Relaxed structures: I4/mmm OsAl2(101) on P63/mmc MoSe2(0001)

5 cells of OsAl2(101) on 7 of MoSe2(0001), with [15-1] along [5-4-10]; the film is strained by −1.2% and −3.7% in the plane and +1.6% along its normal. The learned potential PET-MAD placed the film on the substrate, for up to three pairs of terminations. DFT then relaxed up to 6 Å on each side of the interface, with the rest of the substrate held and the rest of the film rigid, and the same atoms of each slab alone.

The interface (80 Al, 28 Mo, 40 Os and 56 Se atoms), relaxed in r2SCAN+rVV10:
204
Lattice="-1.655 8.5995 0 -6.6199 -5.733 0 0 0 61.44" pbc="T T F"
Se -6.615 -1.911 6.531
Se -3.305 -1.911 6.531
Se -4.96 0.955 6.531
Se -1.65 0.955 6.531
Se -6.615 3.822 6.531
Se -3.305 3.822 6.531
Se -1.65 6.688 6.531
Mo -6.617 -3.823 8.186
Mo -4.962 -0.956 8.186
Mo -1.652 -0.956 8.186
Mo -6.617 1.91 8.186
Mo -3.307 1.91 8.186
Mo -4.962 4.777 8.186
Mo -1.652 4.777 8.186
Se -6.617 -1.912 9.835
Se -3.307 -1.912 9.835
Se -4.962 0.954 9.835
Se -1.653 0.954 9.835
Se -6.617 3.821 9.835
Se -3.308 3.821 9.835
Se -1.653 6.687 9.835
Se -6.62 -3.822 13.12
Se -4.965 -0.955 13.12
Se -1.655 -0.956 13.12
Se -6.62 1.911 13.12
Se -3.31 1.911 13.12
Se -4.965 4.777 13.12
Se -1.655 4.777 13.12
Mo -6.62 -1.911 14.779
Mo -3.31 -1.911 14.779
Mo -4.965 0.956 14.779
Mo -1.655 0.955 14.779
Mo -6.62 3.822 14.779
Mo -3.31 3.822 14.779
Mo -1.655 6.689 14.779
Se -6.62 -3.822 16.438
Se -4.965 -0.955 16.438
Se -1.655 -0.956 16.438
Se -6.62 1.911 16.438
Se -3.31 1.911 16.438
Se -4.965 4.777 16.438
Se -1.655 4.777 16.438
Se -6.62 -1.911 19.682
Se -3.31 -1.911 19.682
Se -4.965 0.956 19.682
Se -1.655 0.955 19.682
Se -6.62 3.822 19.682
Se -3.31 3.822 19.682
Se -1.655 6.689 19.682
Mo -6.62 -3.822 21.342
Mo -4.965 -0.955 21.342
Mo -1.655 -0.956 21.342
Mo -6.62 1.911 21.342
Mo -3.31 1.911 21.342
Mo -4.965 4.777 21.342
Mo -1.655 4.777 21.342
Se -6.62 -1.911 23.001
Se -3.31 -1.911 23.001
Se -4.965 0.956 23.001
Se -1.655 0.955 23.001
Se -6.62 3.822 23.001
Se -3.31 3.822 23.001
Se -1.655 6.689 23.001
Se -6.631 -3.77 26.147
Se -4.978 -0.899 26.15
Se -1.654 -0.91 26.169
Se -6.621 1.921 26.2
Se -3.315 1.953 26.186
Se -4.954 4.8 26.185
Se -1.663 4.801 26.207
Mo -6.592 -1.878 27.832
Mo -3.341 -1.843 27.797
Mo -1.651 1.017 27.822
Mo -6.655 3.87 27.805
Mo -1.679 6.716 27.85
Mo -4.934 0.967 27.853
Mo -3.3 3.829 27.871
Se -5.009 4.831 29.449
Se -6.601 -3.773 29.497
Se -4.939 -0.918 29.533
Se -1.695 -0.901 29.472
Se -6.629 1.953 29.471
Se -1.632 4.806 29.532
Se -3.275 1.94 29.576
Al -7.391 -1.016 31.988
Al -2.625 -1.046 31.958
Al -1.734 1.835 31.996
Al -6.342 1.861 31.98
Al -5.298 4.715 31.963
Os -6.239 -3.013 33.013
Os -5.254 -0.152 32.995
Os -0.587 -0.139 33.047
Os -4.237 2.721 33.031
Os -3.234 5.578 33.054
Al -4.006 -2.182 33.951
Al -7.636 0.692 33.978
Al -3.022 0.669 33.964
Al -2.015 3.546 33.988
Al -6.642 3.564 33.967
Al -6.284 -1.389 34.959
Al -1.652 -1.39 34.976
Al -5.296 1.472 34.96
Al -0.659 1.479 34.973
Al -4.302 4.341 34.979
Os -5.05 -3.422 36.003
Os -4.06 -0.559 35.999
Os -7.698 2.31 36.009
Os -3.068 2.305 36.007
Os -2.072 5.175 36.012
Al -6.488 0.282 36.999
Al -1.855 0.282 37.003
Al -5.497 3.147 37.001
Al -0.861 3.15 37.001
Al -4.504 6.016 37.004
Al -6.169 -4.637 37.982
Al -5.176 -1.77 37.982
Al -4.183 1.096 37.982
Al -3.19 3.963 37.982
Al -2.197 6.829 37.982
Os -3.01 -0.936 38.992
Os -6.65 1.93 38.992
Os -2.017 1.93 38.992
Os -5.657 4.797 38.992
Os -1.024 4.797 38.992
Al -6.467 -2.969 39.999
Al -5.474 -0.102 39.999
Al -0.84 -0.102 39.999
Al -4.481 2.764 39.999
Al -3.488 5.631 39.999
Al -4.132 -2.132 40.973
Al -7.772 0.734 40.973
Al -3.139 0.734 40.973
Al -6.779 3.601 40.973
Al -2.146 3.601 40.973
Os -6.599 -1.298 41.983
Os -1.965 -1.298 41.983
Os -5.606 1.568 41.983
Os -0.972 1.568 41.983
Os -4.613 4.435 41.983
Al -5.423 -3.331 42.991
Al -4.43 -0.464 42.991
Al -8.071 2.402 42.991
Al -3.437 2.402 42.991
Al -2.444 5.269 42.991
Al -3.087 -2.494 43.965
Al -6.728 0.373 43.965
Al -2.094 0.373 43.965
Al -5.735 3.239 43.965
Al -1.101 3.239 43.965
Os -6.547 -4.527 44.975
Os -5.554 -1.66 44.975
Os -4.561 1.206 44.975
Os -3.568 4.073 44.975
Os -2.575 6.939 44.975
Al -4.378 -3.692 45.983
Al -3.385 -0.826 45.983
Al -7.026 2.041 45.983
Al -2.392 2.041 45.983
Al -1.399 4.907 45.983
Al -6.676 -2.856 46.957
Al -5.683 0.011 46.957
Al -1.049 0.011 46.957
Al -4.69 2.877 46.957
Al -3.697 5.744 46.957
Os -4.51 -2.022 47.967
Os -3.517 0.845 47.967
Os -7.158 3.711 47.967
Os -2.524 3.711 47.967
Os -1.531 6.578 47.967
Al -6.974 -1.188 48.975
Al -2.34 -1.188 48.975
Al -5.981 1.679 48.975
Al -1.347 1.679 48.975
Al -4.988 4.545 48.975
Al -5.641 -3.247 49.965
Al -4.648 -0.381 49.965
Al -3.655 2.486 49.965
Al -2.662 5.352 49.965
Al -1.669 8.219 49.965
Os -3.436 -2.406 50.936
Os -7.077 0.46 50.936
Os -2.443 0.46 50.936
Os -6.084 3.327 50.936
Os -1.45 3.327 50.936
Al -6.864 -4.429 52.026
Al -5.871 -1.562 52.026
Al -4.878 1.304 52.026
Al -3.885 4.171 52.026
Al -2.892 7.037 52.026
Al -4.527 -3.633 52.971
Al -3.534 -0.766 52.971
Al -7.175 2.1 52.971
Al -2.541 2.1 52.971
Al -1.548 4.967 52.971
Os -6.957 -2.789 53.917
Os -5.964 0.077 53.917
Os -1.33 0.077 53.917
Os -4.971 2.944 53.917
Os -3.978 5.81 53.917
Al -5.816 -4.79 54.956
Al -4.823 -1.923 54.956
Al -3.83 0.943 54.956
Al -2.837 3.81 54.956
Al -1.844 6.676 54.956

The strained slab of I4/mmm OsAl2(101) alone (80 Al and 40 Os atoms), relaxed in r2SCAN+rVV10:
120
Lattice="-1.655 8.5995 0 -6.6199 -5.733 0 0 0 36" pbc="T T F"
Al -7.317 -1.004 6.528
Al -2.683 -1.004 6.528
Al -6.324 1.862 6.528
Al -1.69 1.862 6.528
Al -5.331 4.729 6.528
Os -6.185 -3.002 7.542
Os -5.192 -0.135 7.542
Os -0.558 -0.135 7.542
Os -4.199 2.732 7.542
Os -3.206 5.598 7.542
Al -3.98 -2.16 8.514
Al -7.621 0.706 8.514
Al -2.987 0.706 8.514
Al -6.628 3.573 8.514
Al -1.994 3.573 8.514
Al -6.269 -1.368 9.485
Al -1.635 -1.368 9.485
Al -5.276 1.499 9.485
Al -0.642 1.499 9.485
Al -4.283 4.365 9.485
Os -5.045 -3.397 10.532
Os -4.052 -0.531 10.532
Os -7.693 2.336 10.532
Os -3.059 2.336 10.532
Os -2.066 5.202 10.532
Al -6.479 0.309 11.522
Al -1.845 0.309 11.522
Al -5.486 3.176 11.522
Al -0.852 3.176 11.522
Al -4.493 6.042 11.522
Al -6.161 -4.608 12.505
Al -5.168 -1.741 12.505
Al -4.175 1.125 12.505
Al -3.182 3.992 12.505
Al -2.189 6.858 12.505
Os -3.001 -0.907 13.515
Os -6.642 1.959 13.515
Os -2.009 1.959 13.515
Os -5.649 4.826 13.515
Os -1.016 4.826 13.515
Al -6.459 -2.94 14.523
Al -5.466 -0.073 14.523
Al -0.832 -0.073 14.523
Al -4.473 2.793 14.523
Al -3.48 5.66 14.523
Al -4.123 -2.103 15.497
Al -7.764 0.763 15.497
Al -3.13 0.763 15.497
Al -6.771 3.63 15.497
Al -2.138 3.63 15.497
Os -6.591 -1.269 16.507
Os -1.957 -1.269 16.507
Os -5.598 1.597 16.507
Os -0.964 1.597 16.507
Os -4.605 4.464 16.507
Al -5.414 -3.302 17.515
Al -4.421 -0.435 17.515
Al -8.062 2.431 17.515
Al -3.428 2.431 17.515
Al -2.436 5.298 17.515
Al -3.079 -2.465 18.489
Al -6.72 0.402 18.489
Al -2.086 0.402 18.489
Al -5.727 3.268 18.489
Al -1.093 3.268 18.489
Os -6.539 -4.498 19.499
Os -5.546 -1.631 19.499
Os -4.553 1.235 19.499
Os -3.56 4.102 19.499
Os -2.567 6.968 19.499
Al -4.37 -3.664 20.507
Al -3.377 -0.797 20.507
Al -7.018 2.07 20.507
Al -2.384 2.07 20.507
Al -1.391 4.936 20.507
Al -6.668 -2.827 21.481
Al -5.675 0.04 21.481
Al -1.041 0.04 21.481
Al -4.682 2.906 21.481
Al -3.689 5.773 21.481
Os -4.502 -1.993 22.491
Os -3.509 0.874 22.491
Os -7.15 3.74 22.491
Os -2.516 3.74 22.491
Os -1.523 6.607 22.491
Al -6.966 -1.159 23.499
Al -2.332 -1.159 23.499
Al -5.973 1.708 23.499
Al -1.339 1.708 23.499
Al -4.98 4.574 23.499
Al -5.632 -3.218 24.489
Al -4.639 -0.352 24.489
Al -3.646 2.515 24.489
Al -2.653 5.381 24.489
Al -1.661 8.248 24.489
Os -3.428 -2.377 25.46
Os -7.069 0.489 25.46
Os -2.435 0.489 25.46
Os -6.076 3.356 25.46
Os -1.442 3.356 25.46
Al -6.856 -4.4 26.55
Al -5.862 -1.533 26.55
Al -4.869 1.333 26.55
Al -3.876 4.2 26.55
Al -2.884 7.066 26.55
Al -4.519 -3.604 27.494
Al -3.526 -0.737 27.494
Al -7.167 2.129 27.494
Al -2.533 2.129 27.494
Al -1.54 4.996 27.494
Os -6.948 -2.76 28.441
Os -5.955 0.106 28.441
Os -1.321 0.106 28.441
Os -4.963 2.973 28.441
Os -3.969 5.839 28.441
Al -5.808 -4.761 29.48
Al -4.815 -1.894 29.48
Al -3.822 0.972 29.48
Al -2.829 3.839 29.48
Al -1.836 6.705 29.48
